Relaxed point defects in GeCdIn3N5 (P21)

Each is one defect in a periodic cell, named by the atoms that it adds and removes. Nearby atoms may have rearranged, and its site needn't be the most stable one. Unless it was free, the lattice is the bulk crystal's, which may come from another functional.

In in place of one N atom (Cd8Ge8In25N39, charge -2), loosely relaxed in r2SCAN:
80
Lattice="7.0126 -5.611 0.0003 7.0126 5.611 0.0003 -1.7536 0 14.8222" pbc="T T T"
In 3.509 -2.793 1.008
In 7.034 -2.783 1.022
N 3.693 -0.652 0.962
N 6.781 -0.641 0.974
N 10.76 -0.63 0.968
In 3.492 2.846 0.987
In 7.036 2.817 1.046
N 6.802 4.963 1.047
N 5.246 1.882 1.722
N 5.269 -3.722 1.76
Ge 5.222 0.007 1.807
Cd 1.769 0.017 1.95
Cd 8.783 -0.01 1.878
Ge 12.27 0.02 1.882
N 8.788 -3.352 2.115
N 8.794 2.243 2.14
N 5.211 -0.545 3.575
N 12.223 -0.55 3.665
Cd 5.196 2.799 3.828
Cd 5.321 -2.808 3.891
Ge 8.75 -2.837 3.928
N 8.765 -0.959 3.889
Ge 8.824 2.833 3.932
N 1.832 -0.929 3.957
In 7.001 0.1 4.596
N 7.241 -3.665 4.678
N 7.212 2.282 4.717
In 0.015 -0.192 4.77
In 3.536 0.011 4.829
In 10.454 -0.013 4.799
N 10.34 2.149 4.816
N 3.287 2.164 4.819
In 7.053 -3.329 6.85
N 3.479 -0.652 6.841
N 10.568 -0.65 6.812
In 3.607 -2.772 6.868
In 7.036 2.675 6.873
In 3.333 2.853 6.881
N 6.993 4.92 6.881
In 6.962 -0.812 6.985
N 5.198 -3.699 7.95
In 1.756 -0.236 7.99
In 12.253 -0.218 7.991
N 1.817 1.893 8.035
N 5.169 2.407 7.958
N 8.842 2.376 8.019
In 9.045 0.222 8.083
In 4.945 0.266 8.121
In 5.238 -2.779 9.884
In 8.786 -2.787 9.944
N 1.908 -0.665 10.109
N 4.952 -0.64 10.096
N 9.075 -0.64 10.086
In 5.232 2.811 10.071
In 8.795 2.801 10.106
N 5.099 4.95 10.097
N 3.56 -3.724 10.856
Ge 3.443 0.02 10.95
Cd 7.013 -0.049 10.854
Ge 10.585 0.022 10.945
N 3.477 1.888 10.865
Cd -0.008 0.078 10.985
N 6.995 -3.269 11.08
N 7.001 2.236 11.148
N 3.472 -0.53 12.731
N 10.552 -0.528 12.73
Cd 3.535 -2.784 12.884
Ge 7.003 -2.761 12.892
Cd 3.501 2.829 12.894
Ge 7.005 2.82 12.935
N -0.022 -0.922 13.04
N 7.011 -0.895 13.007
N 5.499 -3.438 13.798
In 1.72 0.037 13.785
In 5.253 0.031 13.769
In 8.772 0.036 13.761
In 12.278 0.024 13.844
N 1.512 2.185 13.77
N 5.483 2.172 13.817
N 8.548 2.175 13.786

In in place of one N atom (Cd8Ge8In25N39, charge +3, atomic moments summing to 0.6 μB), loosely relaxed in r2SCAN:
80
Lattice="7.0126 -5.611 0.0003 7.0126 5.611 0.0003 -1.7536 0 14.8222" pbc="T T T"
N 3.542 -0.761 0.934
In 6.979 -2.851 1.044
N 10.891 -0.767 0.958
In 3.531 2.704 1.02
In 10.398 2.68 1.05
In 6.993 2.855 0.971
N 6.739 -0.67 1.086
N 6.822 4.979 1.059
Cd 8.979 -0.29 1.704
N 5.202 -3.745 1.831
Ge 5.026 -0.118 1.765
Ge 12.305 0.001 1.924
N 5.302 1.786 1.859
Cd 1.714 0.048 2.004
N 8.761 -3.258 2.213
N 8.614 2.093 2.297
In 7.022 0.637 3.254
N 5.192 -0.51 3.618
N 12.249 -0.525 3.737
Cd 5.263 -2.753 3.891
Ge 8.709 -2.746 4.019
N 1.738 -0.927 4.041
Cd 5.146 2.871 3.952
Ge 8.806 2.835 4.07
N 8.58 -0.827 4.15
In 3.495 0.048 4.837
In 10.479 0.049 4.844
N 7.18 -3.452 4.851
In -0.002 -0.011 4.865
N 7.232 2.041 4.929
N 3.233 2.215 4.887
N 10.348 2.195 4.885
In 7.254 -0.205 5.904
In 7.02 -2.997 6.928
In 3.482 -2.753 6.942
N 0.004 -0.588 6.944
N 3.482 -0.609 6.86
N 10.604 -0.628 6.865
In 3.482 2.845 6.949
In 7.041 2.884 6.976
N 5.283 2.158 7.926
N 5.257 -3.412 7.96
N 8.751 -3.413 8.023
In 1.784 0.025 7.998
In 5.141 0.026 7.992
In 12.274 0.027 8.001
N 8.765 2.2 8.026
In 8.984 0.059 8.115
N 1.978 -0.659 10.023
N 5.088 -0.668 10.004
In 5.264 2.78 10.023
N 5.075 4.935 10.006
In 5.257 -2.82 10.055
In 8.793 -2.824 10.09
N 9.006 -0.677 10.092
In 8.8 2.8 10.089
N 3.537 1.843 10.823
N 3.533 -3.766 10.851
Ge 3.53 -0.015 10.876
Ge 10.572 -0.018 10.911
Cd 0.004 -0.03 10.963
Cd 7.025 -0.044 11.007
N 7.016 2.219 11.136
N 7.015 -3.367 11.165
N 3.526 -0.603 12.663
N 10.571 -0.614 12.68
Cd 3.505 -2.861 12.914
Cd 3.515 2.742 12.879
Ge 6.999 2.761 12.933
Ge 7.014 -2.837 12.974
N -0.033 -0.989 13.017
N 7.02 -0.972 13.109
In 1.731 -0.066 13.7
In 8.826 -0.044 13.737
N 5.483 -3.488 13.846
In 5.245 -0.033 13.809
In 12.282 -0.016 13.808
N 1.541 2.081 13.819
N 5.481 2.103 13.826
N 8.523 2.092 13.824

In in place of one N atom (Cd8Ge8In25N39, charge +1, atomic moments summing to 0.7 μB), loosely relaxed in r2SCAN:
80
Lattice="7.0126 -5.611 0.0003 7.0126 5.611 0.0003 -1.7536 0 14.8222" pbc="T T T"
In 3.502 -2.819 1.004
In 7.031 -2.814 1.014
N 3.698 -0.676 0.977
N 6.784 -0.668 1.012
N 10.757 -0.653 0.975
In 3.497 2.82 0.976
In 7.034 2.813 1.032
N 6.806 4.959 1.033
N 5.252 1.875 1.73
N 5.263 -3.743 1.78
Ge 5.223 0.006 1.803
Cd 1.778 -0.013 1.929
Cd 8.789 -0.031 1.854
Ge 12.267 -0.001 1.86
N 8.794 -3.371 2.125
N 8.776 2.223 2.156
N 5.204 -0.512 3.6
N 12.215 -0.604 3.655
Cd 5.286 -2.804 3.834
Cd 5.212 2.74 3.812
Ge 8.784 -2.834 3.911
N 8.791 -0.961 3.927
Ge 8.821 2.788 3.934
N 1.824 -0.967 3.999
In 7.062 0.068 4.515
In 0.001 -0.167 4.635
N 7.249 -3.615 4.681
In 3.512 0.021 4.832
In 10.489 -0.016 4.792
N 10.344 2.138 4.814
N 7.232 2.191 4.809
N 3.286 2.171 4.868
In 6.001 -1.393 6.578
In 7.287 -3.771 6.806
In 7.055 2.942 6.848
In 3.434 -2.913 6.878
N 3.815 -0.667 6.892
N 10.379 -0.511 6.887
N 0.051 -0.443 6.896
In 3.437 2.937 6.887
N 5.372 -3.359 7.838
In 2.03 -0.172 8.049
In 12.16 -0.045 7.967
In 8.552 0.057 8.015
N 8.716 2.264 8.004
N 5.267 2.516 7.95
N 1.911 2.018 8.056
In 5.314 0.444 8.358
In 5.258 -2.762 9.968
In 8.808 -2.779 10.045
N 8.994 -0.627 10.034
N 12.091 -0.536 10.028
N 1.966 -0.652 10.105
In 8.769 2.812 10.09
In 5.241 2.953 10.119
N 5.025 -0.628 10.152
N 3.536 -3.691 10.801
N 3.536 1.903 10.847
Ge 10.524 0.061 10.881
Ge 3.492 0.036 10.979
Cd 7.04 -0.013 11.029
Cd 0.019 0.065 10.981
N 7.009 -3.287 11.103
N 6.992 2.27 11.142
N 3.489 -0.536 12.742
N 10.532 -0.535 12.657
Cd 3.529 -2.796 12.882
Ge 7.001 -2.784 12.926
Cd 3.511 2.815 12.915
Ge 7.01 2.821 12.948
N -0.02 -0.924 13.022
N 7.011 -0.924 13.081
N 5.485 -3.462 13.797
In 1.725 0.012 13.791
In 5.251 0.018 13.813
In 8.79 0.016 13.77
In 12.261 0.006 13.805
N 1.523 2.157 13.769
N 5.488 2.162 13.819
N 8.554 2.159 13.782

In in place of one N atom (Cd8Ge8In25N39, charge -1, atomic moments summing to 0.7 μB), loosely relaxed in r2SCAN:
80
Lattice="7.0126 -5.611 0.0003 7.0126 5.611 0.0003 -1.7536 0 14.8222" pbc="T T T"
N 3.691 -0.654 0.946
In 3.505 -2.797 1.005
In 7.032 -2.792 1.023
N 6.78 -0.648 0.983
N 10.752 -0.636 0.978
In 3.494 2.837 0.979
In 7.036 2.814 1.045
N 6.802 4.96 1.06
N 5.246 1.877 1.725
N 5.264 -3.726 1.763
Ge 5.214 0.004 1.796
Cd 1.777 0.018 1.943
Cd 8.779 -0.018 1.888
Ge 12.262 0.017 1.883
N 8.791 -3.345 2.121
N 8.792 2.238 2.145
N 5.179 -0.552 3.565
N 12.204 -0.556 3.672
Cd 5.183 2.795 3.82
Cd 5.311 -2.809 3.883
Ge 8.74 -2.833 3.932
N 8.735 -0.951 3.927
Ge 8.823 2.829 3.932
N 1.828 -0.932 3.964
In 6.951 0.112 4.569
N 7.231 -3.663 4.673
In 0.007 -0.185 4.736
N 7.21 2.277 4.727
In 3.525 0.016 4.831
In 10.443 -0.005 4.804
N 3.277 2.172 4.831
N 10.336 2.151 4.822
In 7.088 -3.413 6.848
N 3.539 -0.659 6.849
N 10.497 -0.611 6.842
In 3.598 -2.791 6.869
N -0.013 -0.622 6.878
In 7.034 2.734 6.854
In 3.328 2.88 6.879
In 6.942 -0.865 6.955
N 5.219 -3.669 7.942
N 5.187 2.467 7.944
In 1.791 -0.244 7.988
In 12.23 -0.202 7.985
N 1.852 1.886 8.045
N 8.817 2.371 8.01
In 8.983 0.225 8.149
In 4.965 0.342 8.108
In 5.243 -2.789 9.896
In 8.796 -2.802 9.958
N 4.981 -0.635 10.043
N 1.926 -0.669 10.098
N 9.07 -0.654 10.113
In 5.245 2.832 10.078
In 8.792 2.803 10.111
N 5.098 4.967 10.086
N 3.558 -3.724 10.847
Cd 7.012 -0.054 10.889
Ge 3.471 0.014 10.928
N 3.5 1.881 10.853
Ge 10.587 0.023 10.954
Cd 0.003 0.073 10.982
N 7 -3.274 11.08
N 7.003 2.231 11.146
N 3.494 -0.541 12.706
N 10.557 -0.532 12.735
Cd 3.54 -2.795 12.89
Ge 7.007 -2.77 12.897
Cd 3.508 2.821 12.893
Ge 7.009 2.816 12.937
N -0.018 -0.928 13.031
N 7.014 -0.905 13.019
N 5.503 -3.448 13.8
In 1.735 0.024 13.763
In 5.257 0.025 13.777
In 8.775 0.029 13.768
N 1.521 2.173 13.762
N 5.486 2.167 13.818
N 8.552 2.169 13.784
In 12.286 0.015 13.85

In in place of one Cd atom (Cd7Ge8In25N40, charge +1), relaxed in r2SCAN:
80
Lattice="7.0126 -5.611 0.0003 7.0126 5.611 0.0003 -1.7536 0 14.8222" pbc="T T T"
In 3.494 -2.799 1.011
In 7.019 -2.827 1.015
N 3.761 -0.656 1.023
In 3.497 2.783 1.009
In 7.022 2.813 1.017
N 6.755 4.955 1.015
N 6.864 -0.63 1.057
N 10.665 -0.63 1.065
N 5.248 -3.731 1.785
N 5.266 1.88 1.786
Cd 1.748 -0.008 1.93
Ge 5.278 0.013 1.913
Ge 12.259 0.014 1.914
In 8.761 -0.034 1.98
N 8.765 -3.342 2.16
N 8.766 2.154 2.171
N 5.271 -0.528 3.715
N 12.269 -0.527 3.716
Cd 5.253 -2.811 3.871
Cd 5.252 2.801 3.871
Ge 8.762 -2.801 3.957
N 1.738 -0.95 3.973
N 8.753 -0.898 3.951
Ge 8.762 2.794 3.975
N 7.218 -3.444 4.818
In 0.023 -0.003 4.845
In 3.475 0.001 4.8
In 10.511 0.005 4.842
N 3.289 2.171 4.828
N 7.209 2.154 4.824
N 10.31 2.159 4.836
In 7.013 0.001 4.881
N 3.522 -0.631 6.84
In 3.474 -2.782 6.899
In 7.039 -2.798 6.881
N -0.012 -0.626 6.917
N 7.005 -0.64 6.929
N 10.53 -0.649 6.857
In 3.472 2.812 6.9
In 7.038 2.829 6.879
N 5.268 -3.441 7.888
In 1.783 0.013 7.935
In 5.233 0.014 7.947
In 8.795 0.017 7.943
In 12.246 0.013 7.949
N 5.273 2.17 7.888
N 8.744 -3.449 7.974
N 8.744 2.168 7.969
In 5.247 -2.818 9.969
In 8.786 -2.817 10.018
N 1.963 -0.655 9.989
N 5.062 -0.66 9.991
N 8.973 -0.658 9.991
In 5.248 2.795 9.968
In 8.785 2.798 10.016
N 5.06 4.953 9.995
N 3.52 -3.749 10.804
Ge 3.513 -0.004 10.848
N 3.523 1.863 10.805
Ge 10.521 -0.004 10.85
Cd 0.006 -0.02 10.959
Cd 7.017 -0.021 10.957
N 7.005 -3.348 11.116
N 7.005 2.263 11.116
N 3.509 -0.566 12.65
N 10.513 -0.566 12.652
Cd 3.508 -2.832 12.855
Ge 7.009 -2.811 12.922
Cd 3.516 2.779 12.856
Ge 7.009 2.801 12.922
N 0.001 -0.941 13.052
N 7.013 -0.942 13.052
N 5.48 -3.468 13.803
In 1.772 -0.007 13.782
In 5.246 -0.004 13.774
In 8.779 -0.004 13.778
In 12.254 -0.006 13.779
N 1.533 2.144 13.794
N 5.487 2.141 13.811
N 8.54 2.142 13.801

In in place of one Ge atom (Cd8Ge7In25N40, charge -1), relaxed in r2SCAN:
80
Lattice="7.0126 -5.611 0.0003 7.0126 5.611 0.0003 -1.7536 0 14.8222" pbc="T T T"
In 3.495 -2.81 1.02
In 7.031 -2.81 1.032
N 10.748 -0.666 1.024
In 3.494 2.795 1.032
In 7.03 2.795 1.041
N 6.786 4.944 1.026
N 3.717 -0.665 1.087
N 6.806 -0.665 1.083
N 5.26 -3.744 1.783
N 5.26 1.865 1.795
Ge 5.263 -0.007 1.921
Ge 12.273 -0.002 1.893
Cd 1.737 -0.015 1.96
Cd 8.784 -0.011 1.955
N 8.77 -3.365 2.179
N 8.775 2.25 2.177
N 5.263 -0.533 3.73
N 12.267 -0.534 3.701
Cd 5.25 -2.811 3.859
Cd 5.249 2.798 3.868
Ge 8.769 -2.798 3.967
N 1.739 -0.933 4.017
N 8.772 -0.934 4.006
Ge 8.767 2.814 3.967
N 7.213 -3.452 4.809
In 0.004 0.004 4.821
In 3.483 0.002 4.809
In 7.041 0.001 4.822
In 10.503 0.006 4.817
N 3.296 2.158 4.84
N 7.212 2.157 4.807
N 10.311 2.165 4.839
N 10.536 -0.655 6.842
N 3.52 -0.617 6.85
In 3.473 -2.77 6.898
In 7.029 -2.78 6.856
N 7.016 -0.631 6.87
In 3.472 2.81 6.904
In 7.039 2.828 6.856
N 6.972 4.978 6.867
N 5.27 -3.46 7.85
In 1.739 0.021 7.897
In 5.267 0.021 7.916
In 8.791 0.004 7.909
In 12.246 0.007 7.926
N 8.741 2.141 7.928
N 5.282 2.185 7.887
N 8.726 -3.431 7.965
In 5.284 -2.85 9.942
N 1.752 -0.735 9.864
N 5.267 -0.736 9.878
In 8.773 -2.759 10.013
N 8.973 -0.598 9.971
N 12.075 -0.6 9.978
In 5.258 2.849 9.969
In 8.749 2.76 9.982
N 3.52 -3.717 10.791
In 3.505 -0.029 10.842
Ge 10.523 0.021 10.837
N 3.52 2.073 10.818
Cd -0.007 -0.017 10.984
Cd 7.03 -0.016 10.985
N 7.022 -3.358 11.134
N 6.989 2.254 11.133
N 10.519 -0.523 12.644
Cd 3.514 -2.865 12.879
Ge 7.013 -2.818 12.937
N 3.502 -0.645 12.865
Cd 3.513 2.803 12.889
Ge 7.006 2.794 12.936
N 0.004 -0.949 13.07
N 7.009 -0.949 13.07
N 5.501 -3.49 13.825
In 5.247 -0.014 13.848
In 8.78 -0.016 13.794
In 12.259 -0.018 13.797
N 1.532 2.143 13.818
N 5.483 2.14 13.828
N 8.528 2.124 13.813
In 1.763 -0.012 13.852
